Relaxed structures: Pnma Sb2Se3(100) on Pnma YCuS2(100)

3 cells of Sb2Se3(100) on 6 of YCuS2(100), with [001] along [010]; the film is strained by +4.0% and +1.3% in the plane and −2.1% along its normal. The learned potential PET-MAD placed the film on the substrate, for up to three pairs of terminations. DFT then relaxed up to 6 Å on each side of the interface, with the rest of the substrate held and the rest of the film rigid, and the same atoms of each slab alone.

The interface (36 Cu, 72 S, 48 Sb, 72 Se and 36 Y atoms), relaxed in r2SCAN+rVV10:
264
Lattice="11.7902 0 0 0 12.4583 0 0 0 57.6" pbc="T T F"
S 2.951 4.713 7.134
S 6.881 4.713 7.134
S 10.811 4.713 7.134
S 2.951 10.943 7.134
S 6.881 10.943 7.134
S 10.811 10.943 7.134
Y 0.985 6.043 8.19
Y 4.916 6.043 8.19
Y 8.846 6.043 8.19
Y 0.985 12.272 8.19
Y 4.916 12.272 8.19
Y 8.846 12.272 8.19
Cu 2.96 3.857 9.239
Cu 6.89 3.857 9.239
Cu 10.82 3.857 9.239
Cu 2.96 10.087 9.239
Cu 6.89 10.087 9.239
Cu 10.82 10.087 9.239
S 2.947 1.51 9.342
S 6.877 1.51 9.342
S 10.807 1.51 9.342
S 2.947 7.739 9.342
S 6.877 7.739 9.342
S 10.807 7.739 9.342
Cu 0.983 2.311 10.466
Cu 4.913 2.311 10.466
Cu 8.843 2.311 10.466
S 0.985 4.642 10.451
S 4.915 4.642 10.451
S 8.845 4.642 10.451
Cu 0.983 8.54 10.466
Cu 4.913 8.54 10.466
Cu 8.843 8.54 10.466
S 0.985 10.871 10.451
S 4.915 10.871 10.451
S 8.845 10.871 10.451
Y 2.949 6.207 11.675
Y 6.879 6.207 11.675
Y 10.809 6.207 11.675
Y 2.949 12.437 11.675
Y 6.879 12.437 11.675
Y 10.809 12.437 11.675
S 0.983 1.491 12.607
S 4.913 1.491 12.607
S 8.843 1.491 12.607
S 0.983 7.721 12.607
S 4.913 7.721 12.607
S 8.843 7.721 12.607
S 2.948 4.606 13.838
S 6.878 4.606 13.838
S 10.808 4.606 13.838
S 2.948 10.835 13.838
S 6.878 10.835 13.838
S 10.808 10.835 13.838
Y 0.983 3.086 14.779
Y 4.913 3.086 14.779
Y 8.843 3.086 14.779
Y 0.983 9.316 14.779
Y 4.913 9.316 14.779
Y 8.843 9.316 14.779
Cu 2.948 5.463 15.954
Cu 6.878 5.463 15.954
Cu 10.808 5.463 15.954
Cu 2.948 11.692 15.954
Cu 6.878 11.692 15.954
Cu 10.808 11.692 15.954
S 2.948 1.57 16.058
S 6.878 1.57 16.058
S 10.808 1.57 16.058
S 2.948 7.799 16.058
S 6.878 7.799 16.058
S 10.808 7.799 16.058
S 0.983 4.659 17.086
S 4.913 4.659 17.086
S 8.843 4.659 17.086
S 0.983 10.888 17.086
S 4.913 10.888 17.086
S 8.843 10.888 17.086
Cu 0.983 0.766 17.19
Cu 4.913 0.766 17.19
Cu 8.843 0.766 17.19
Cu 0.983 6.995 17.19
Cu 4.913 6.995 17.19
Cu 8.843 6.995 17.19
Y 2.948 3.143 18.366
Y 6.878 3.143 18.366
Y 10.808 3.143 18.366
Y 2.948 9.372 18.366
Y 6.878 9.372 18.366
Y 10.808 9.372 18.366
S 0.983 1.623 19.306
S 4.913 1.623 19.306
S 8.843 1.623 19.306
S 0.983 7.852 19.306
S 4.913 7.852 19.306
S 8.843 7.852 19.306
S 2.948 4.738 20.537
S 6.878 4.738 20.537
S 10.808 4.738 20.537
S 2.948 10.967 20.537
S 6.878 10.967 20.537
S 10.808 10.967 20.537
Y 0.979 0.018 21.451
Y 4.923 0.027 21.462
Y 8.836 0.035 21.466
Y 0.978 6.241 21.454
Y 4.921 6.248 21.473
Y 8.842 6.253 21.478
S 2.936 1.618 22.676
S 6.86 1.588 22.663
S 10.836 1.607 22.673
Cu 6.876 3.945 22.686
Cu 2.965 3.961 22.695
Cu 10.791 3.95 22.692
S 2.917 7.832 22.666
S 6.866 7.827 22.68
S 10.857 7.802 22.676
Cu 2.924 10.175 22.676
Cu 6.874 10.167 22.674
Cu 10.836 10.152 22.666
Cu 8.876 8.635 23.647
Cu 8.819 2.41 23.739
Cu 4.88 8.631 23.744
Cu 4.928 2.41 23.776
S 0.98 4.71 23.827
S 0.981 10.93 23.827
S 4.897 10.961 23.807
S 8.861 10.972 23.783
Cu 0.982 2.381 23.922
S 4.938 4.755 23.867
S 8.825 4.759 23.855
Cu 0.963 8.595 23.947
Y 2.92 0.171 24.897
Y 10.812 0.18 24.944
Y 2.922 6.404 24.911
Y 6.902 0.083 25.023
Y 10.807 6.396 25.011
Y 6.942 6.522 25.092
S 8.859 1.579 25.83
S 8.96 7.998 25.798
S 4.874 1.568 25.908
S 4.818 7.883 25.886
S 0.999 1.502 26.035
S 1.001 7.726 26.065
Se 7.086 11.306 27.748
Se 7.176 3.099 27.923
Se 7.125 6.91 28.098
Se 10.367 5.085 28.513
Sb 5.449 9.126 28.622
Sb 5.542 0.848 28.67
Se 10.252 9.271 28.705
Se 10.291 0.846 28.802
Sb 5.465 4.973 28.797
Se 3.516 11.247 29.656
Se 3.361 2.881 29.83
Sb 9.073 3.026 29.816
Se 3.434 7.149 29.76
Sb 9.345 7.106 29.966
Sb 9.39 11.268 30.248
Sb 1.33 9.135 30.614
Sb 1.302 0.981 30.696
Sb 1.349 4.964 30.707
Se 6.474 9.174 31.031
Se 6.517 0.911 31.138
Se 6.333 4.966 31.213
Se 11.645 7.128 31.695
Se 11.643 2.996 31.762
Se 11.621 11.223 31.785
Sb 4.659 11.074 32.001
Sb 4.611 2.704 32.128
Sb 4.556 6.986 32.115
Se 2.724 9.227 32.822
Se 2.73 0.751 32.865
Se 2.733 5.078 32.9
Se 8.674 3.085 33.775
Se 8.674 7.237 33.775
Se 8.674 11.39 33.775
Sb 10.457 1.046 34.512
Sb 10.457 5.199 34.512
Sb 10.457 9.352 34.512
Se 5.732 1.014 34.756
Se 5.732 5.167 34.756
Se 5.732 9.319 34.756
Se 0.573 3.089 35.556
Se 0.573 7.242 35.556
Se 0.573 11.395 35.556
Sb 7.056 3.087 35.884
Sb 7.056 7.24 35.884
Sb 7.056 11.393 35.884
Sb 2.971 1.023 36.565
Sb 2.971 5.176 36.565
Sb 2.971 9.329 36.565
Se 9.42 1.02 36.885
Se 9.42 5.173 36.885
Se 9.42 9.325 36.885
Se 4.277 3.095 37.697
Se 4.277 7.248 37.697
Se 4.277 11.4 37.697
Sb 11.339 3.069 37.939
Sb 11.339 7.222 37.939
Sb 11.339 11.375 37.939
Se 1.332 1.026 38.669
Se 1.332 5.179 38.669
Se 1.332 9.331 38.669
Se 7.222 3.109 39.645
Se 7.222 7.261 39.645
Se 7.222 11.414 39.645
Sb 5.444 0.999 40.387
Sb 5.444 5.151 40.387
Sb 5.444 9.304 40.387
Se 10.17 1.015 40.622
Se 10.17 5.168 40.622
Se 10.17 9.32 40.622
Se 3.526 3.093 41.431
Se 3.526 7.246 41.431
Se 3.526 11.398 41.431
Sb 8.85 3.101 41.747
Sb 8.85 7.254 41.747
Sb 8.85 11.407 41.747
Sb 1.145 1.011 42.437
Sb 1.145 5.164 42.437
Sb 1.145 9.316 42.437
Se 6.472 1.008 42.766
Se 6.472 5.161 42.766
Se 6.472 9.314 42.766
Se 11.622 3.088 43.563
Se 11.622 7.241 43.563
Se 11.622 11.394 43.563
Sb 4.557 3.107 43.807
Sb 4.557 7.26 43.807
Sb 4.557 11.412 43.807
Se 2.777 1.007 44.541
Se 2.777 5.16 44.541
Se 2.777 9.312 44.541
Se 8.674 3.085 45.514
Se 8.674 7.237 45.514
Se 8.674 11.39 45.514
Sb 10.464 1.014 46.301
Sb 10.464 5.167 46.301
Sb 10.464 9.32 46.301
Se 5.73 1.004 46.561
Se 5.73 5.156 46.561
Se 5.73 9.309 46.561
Se 0.573 3.081 47.282
Se 0.573 7.233 47.282
Se 0.573 11.386 47.282
Sb 7.123 3.084 47.65
Sb 7.123 7.236 47.65
Sb 7.123 11.389 47.65
Sb 3.181 1.005 48.441
Sb 3.181 5.157 48.441
Sb 3.181 9.31 48.441
Se 9.365 1.002 48.634
Se 9.365 5.155 48.634
Se 9.365 9.308 48.634
Se 4.362 3.077 49.662
Sb 11.451 3.085 49.673
Se 4.362 7.23 49.662
Sb 11.451 7.238 49.673
Se 4.362 11.383 49.662
Sb 11.451 11.391 49.673
Se 1.346 1.004 50.466
Se 1.346 5.157 50.466
Se 1.346 9.31 50.466

The strained slab of Pnma Sb2Se3(100) alone (48 Sb and 72 Se atoms), relaxed in r2SCAN+rVV10:
120
Lattice="11.7902 0 0 0 12.4583 0 0 0 35.84" pbc="T T F"
Se 7.242 3.166 6.653
Se 7.242 7.318 6.653
Se 7.242 11.471 6.653
Sb 5.556 1.091 7.437
Sb 5.556 5.244 7.437
Sb 5.556 9.397 7.437
Se 10.22 1.088 7.463
Se 10.22 5.241 7.463
Se 10.22 9.394 7.463
Se 3.501 3.162 8.467
Se 3.501 7.314 8.467
Se 3.501 11.467 8.467
Sb 9.055 3.164 8.693
Sb 9.056 7.317 8.693
Sb 9.056 11.469 8.693
Sb 1.23 1.092 9.435
Sb 1.23 5.245 9.435
Sb 1.23 9.397 9.435
Se 6.461 1.089 9.831
Se 6.461 5.242 9.831
Se 6.461 9.394 9.831
Se 11.622 3.164 10.499
Se 11.622 7.317 10.499
Se 11.622 11.47 10.499
Sb 4.563 3.153 10.817
Sb 4.562 7.306 10.817
Sb 4.563 11.459 10.818
Se 2.748 1.087 11.584
Se 2.748 5.24 11.584
Se 2.748 9.393 11.584
Se 8.69 3.187 12.517
Se 8.69 7.34 12.517
Se 8.69 11.493 12.517
Sb 10.473 1.149 13.255
Sb 10.473 5.301 13.255
Sb 10.473 9.454 13.255
Se 5.748 1.116 13.498
Se 5.748 5.269 13.498
Se 5.748 9.422 13.498
Se 0.589 3.192 14.298
Se 0.589 7.344 14.298
Se 0.589 11.497 14.298
Sb 7.072 3.19 14.627
Sb 7.072 7.342 14.627
Sb 7.072 11.495 14.627
Sb 2.987 1.126 15.308
Sb 2.987 5.279 15.308
Sb 2.987 9.431 15.308
Se 9.436 1.122 15.627
Se 9.436 5.275 15.627
Se 9.436 9.428 15.627
Se 4.293 3.197 16.439
Se 4.293 7.35 16.439
Se 4.293 11.503 16.439
Sb 11.355 3.172 16.681
Sb 11.355 7.324 16.681
Sb 11.355 11.477 16.681
Se 1.348 1.128 17.411
Se 1.348 5.281 17.411
Se 1.348 9.434 17.411
Se 7.238 3.211 18.387
Se 7.238 7.364 18.387
Se 7.238 11.517 18.387
Sb 5.46 1.101 19.129
Sb 5.46 5.254 19.129
Sb 5.46 9.407 19.129
Se 10.186 1.117 19.365
Se 10.186 5.27 19.365
Se 10.186 9.423 19.365
Se 3.542 3.195 20.173
Se 3.542 7.348 20.173
Se 3.542 11.501 20.173
Sb 8.866 3.204 20.489
Sb 8.866 7.357 20.489
Sb 8.866 11.509 20.489
Sb 1.161 1.113 21.179
Sb 1.161 5.266 21.179
Sb 1.161 9.419 21.179
Se 6.488 1.111 21.508
Se 6.488 5.264 21.508
Se 6.488 9.417 21.508
Se 11.638 3.191 22.305
Se 11.638 7.344 22.305
Se 11.638 11.496 22.305
Sb 4.573 3.209 22.549
Sb 4.573 7.362 22.549
Sb 4.573 11.515 22.549
Se 2.793 1.109 23.283
Se 2.793 5.262 23.283
Se 2.793 9.415 23.283
Se 8.69 3.187 24.256
Se 8.69 7.34 24.256
Se 8.69 11.493 24.256
Sb 10.48 1.117 25.043
Sb 10.48 5.269 25.043
Sb 10.48 9.422 25.043
Se 5.746 1.106 25.304
Se 5.746 5.259 25.304
Se 5.746 9.412 25.304
Se 0.589 3.183 26.024
Se 0.589 7.336 26.024
Se 0.589 11.489 26.024
Sb 7.139 3.186 26.392
Sb 7.139 7.339 26.392
Sb 7.139 11.492 26.392
Sb 3.197 1.107 27.183
Sb 3.197 5.26 27.183
Sb 3.197 9.413 27.183
Se 9.381 1.105 27.376
Se 9.381 5.258 27.376
Se 9.381 9.41 27.376
Se 4.378 3.18 28.405
Sb 11.467 3.188 28.415
Se 4.378 7.333 28.405
Sb 11.467 7.341 28.415
Se 4.378 11.485 28.405
Sb 11.467 11.493 28.415
Se 1.362 1.107 29.209
Se 1.362 5.26 29.209
Se 1.362 9.412 29.209
